Relaxed surfaces of Au2InAl3 (R-3m)

Miller indices refer to the conventional cell with roughly a = 4.3 Å, c = 43.0 Å. A slab's termination, or an adsorbate's site, needn't be the most stable one. Unless it was free, the lattice is the bulk crystal's, which may come from another functional.

A (0001) slab (6 Al, 4 Au and 2 In atoms), relaxed in RPBE:
12
Lattice="4.3809 0 0 -2.1905 3.794 0 0 0 27.2712" pbc="T T F"
In 0 0 7.004
Au 0 2.529 8.414
Al 2.19 1.265 9.244
Al 0 2.529 11.029
Au 2.19 1.265 11.879
Al 0 0 12.75
Al 2.19 1.265 14.521
Au 0 0 15.393
Al 0 2.529 16.243
Al 0 0 18.027
Au 0 2.529 18.857
In 2.19 1.265 20.268

A (0001) slab with O added as an adsorbate (18 Al, 12 Au, 6 In and 1 O atoms), relaxed in RPBE with the first 18 atoms held:
37
Lattice="0 7.588 0 -6.5714 3.794 0 0 0 27.2712" pbc="T T F"
In 0 0 5.754
In -2.19 3.794 5.754
In -4.381 7.588 5.754
Au -4.381 2.529 7.164
Au 0 2.529 7.164
Au -2.19 6.323 7.164
Al -2.19 1.265 7.994
Al -4.381 5.059 7.994
Al 0 5.059 7.994
Al -4.381 2.529 9.779
Al 0 2.529 9.779
Al -2.19 6.323 9.779
Au -2.19 1.265 10.629
Au -4.381 5.059 10.629
Au 0 5.059 10.629
Al 0 0 11.5
Al -2.19 3.794 11.5
Al -4.381 7.588 11.5
Al -2.175 1.256 13.26
Al -4.408 5.052 13.251
Al -0.008 5.085 13.251
Au -2.191 3.799 14.109
Au -4.385 7.586 14.109
Au -0.005 0.003 14.252
Al -4.37 2.523 14.914
Al -0.006 2.564 14.963
Al -2.224 6.311 14.963
Al -2.247 3.786 16.724
Al -4.402 7.641 16.724
Al -0.335 0.194 16.893
Au -4.266 2.463 17.493
Au -0.037 2.789 17.588
Au -2.434 6.226 17.588
O -6.151 3.551 18.455
In -2.267 1.309 19.184
In -4.657 5.208 19.355
In -0.268 5.223 19.355

A (0001) slab with O added as an adsorbate (18 Al, 12 Au, 6 In and 1 O atoms), relaxed in RPBE with the first 18 atoms held:
37
Lattice="0 7.588 0 -6.5714 3.794 0 0 0 27.2712" pbc="T T F"
In 0 0 5.754
In -2.19 3.794 5.754
In -4.381 7.588 5.754
Au -4.381 2.529 7.164
Au 0 2.529 7.164
Au -2.19 6.323 7.164
Al -2.19 1.265 7.994
Al -4.381 5.059 7.994
Al 0 5.059 7.994
Al -4.381 2.529 9.779
Al 0 2.529 9.779
Al -2.19 6.323 9.779
Au -2.19 1.265 10.629
Au -4.381 5.059 10.629
Au 0 5.059 10.629
Al 0 0 11.5
Al -2.19 3.794 11.5
Al -4.381 7.588 11.5
Al -2.184 1.261 13.254
Al -4.387 5.055 13.254
Al 0 5.066 13.254
Au -2.19 3.794 14.127
Au -4.381 7.588 14.127
Au 0 0 14.199
Al -4.37 2.523 14.942
Al 0 2.542 14.942
Al -2.202 6.317 14.942
Al 0 0 16.819
Al -2.19 3.794 16.753
Al -4.381 7.588 16.753
Au -4.206 2.429 17.542
Au 0 2.731 17.542
Au -2.365 6.222 17.542
O 0 0 18.608
In -2.073 1.197 19.272
In -4.499 4.991 19.272
In 0 5.194 19.272

A (0001) slab (18 Al, 12 Au and 6 In atoms), relaxed in RPBE with the first 18 atoms held:
36
Lattice="0 7.588 0 -6.5714 3.794 0 0 0 27.2712" pbc="T T F"
In 0 0 5.754
In -2.19 3.794 5.754
In -4.381 7.588 5.754
Au -4.381 2.529 7.164
Au 0 2.529 7.164
Au -2.19 6.323 7.164
Al -2.19 1.265 7.994
Al -4.381 5.059 7.994
Al 0 5.059 7.994
Al -4.381 2.529 9.779
Al 0 2.529 9.779
Al -2.19 6.323 9.779
Au -2.19 1.265 10.629
Au -4.381 5.059 10.629
Au 0 5.059 10.629
Al 0 0 11.5
Al -2.19 3.794 11.5
Al -4.381 7.588 11.5
Al -2.185 1.262 13.266
Al -4.376 5.056 13.267
Al -6.566 8.85 13.267
Au -6.565 3.791 14.133
Au -2.184 3.79 14.132
Au -4.375 7.584 14.132
Al -4.374 2.525 14.989
Al -6.565 6.32 14.99
Al -2.184 6.319 14.99
Al -6.56 3.788 16.775
Al -2.18 3.79 16.773
Al -4.372 7.581 16.773
Au -4.368 2.522 17.593
Au -6.562 6.317 17.595
Au -2.181 6.318 17.595
In -2.18 1.259 18.984
In -4.371 5.051 18.978
In -6.56 8.848 18.978
